Relaxed crystal structures

Cs2LiCrBr6 (P-3m1), relaxed in r2SCAN+rVV10:
{"group": "P-3m1", "cell": {"a": 7.455, "c": 6.315}, "sites": [["Cs", "2d", "1/3", "2/3", 0.2472], ["Li", "1a", 0, 0, 0], ["Cr", "1b", 0, 0, 0.5], ["Br", "6i", 0.1593, 0.8407, 0.7316]]}

LiLa2RuO6 (R-3), relaxed in r2SCAN+rVV10:
{"group": "R-3", "cell": {"a": 5.585, "c": 13.224}, "sites": [["La", "6c", 0, 0, 0.251], ["Li", "3b", 0, 0, 0.5], ["Ru", "3a", 0, 0, 0], ["O", "18f", 0.0911, 0.3217, 0.0825]]}

LiLa2FeO6 (R-3), relaxed in r2SCAN+rVV10:
{"group": "R-3", "cell": {"a": 5.418, "c": 13.054}, "sites": [["La", "6c", 0, 0, 0.2503], ["Li", "3b", 0, 0, 0.5], ["Fe", "3a", 0, 0, 0], ["O", "18f", 0.1141, 0.3166, 0.0804]]}

LiTiP2Se6 (R3), relaxed in r2SCAN+rVV10:
{"group": "R3", "cell": {"a": 6.34, "c": 19.942}, "sites": [["Ti", "3a", 0, 0, 0.1667], ["Li", "3a", 0, 0, 0.8324], ["P", "3a", 0, 0, 0.4441], ["P", "3a", 0, 0, 0.5545], ["Se", "9b", 0.3134, -0.0082, 0.0821], ["Se", "9b", 0.317, 0.3239, 0.2503]]}

LiTiP2S6 (C2), relaxed in r2SCAN+rVV10:
{"group": "C2", "cell": {"a": 5.985, "b": 10.44, "c": 6.721, "beta": 106.82}, "sites": [["Ti", "2a", 0, 0.333, 0], ["Li", "2a", 0, 0.6748, 0], ["P", "4c", 0.0527, 0.0082, 0.1692], ["S", "4c", 0.7494, 1.0013, 0.2443], ["S", "4c", 0.2317, 0.1762, 0.2504], ["S", "4c", 0.2582, 0.8496, 0.2492]]}

LiTiP2Se6 (C2), relaxed in r2SCAN+rVV10:
{"group": "C2", "cell": {"a": 6.347, "b": 10.941, "c": 7.032, "beta": 106.96}, "sites": [["Ti", "2a", 0, 0.333, 0], ["Li", "2a", 0, 0.6586, 0], ["P", "4c", 0.0566, -0.007, 0.1637], ["Se", "4c", 0.75, 0.982, 0.253], ["Se", "4c", 0.2361, 0.1646, 0.2504], ["Se", "4c", 0.2606, 0.828, 0.2462]]}

LiTiP2S6 (C2), relaxed in r2SCAN+rVV10:
{"group": "C2", "cell": {"a": 5.978, "b": 10.427, "c": 6.476, "beta": 90.17}, "sites": [["Ti", "2a", 0, 0.333, 0], ["Li", "2a", 0, 0.6741, 0], ["P", "4c", 0.9976, 0.0075, 0.168], ["S", "4c", 0.6702, 0.0014, 0.2436], ["S", "4c", 0.1525, 0.1756, 0.2478], ["S", "4c", 0.1769, 0.8485, 0.2477]]}
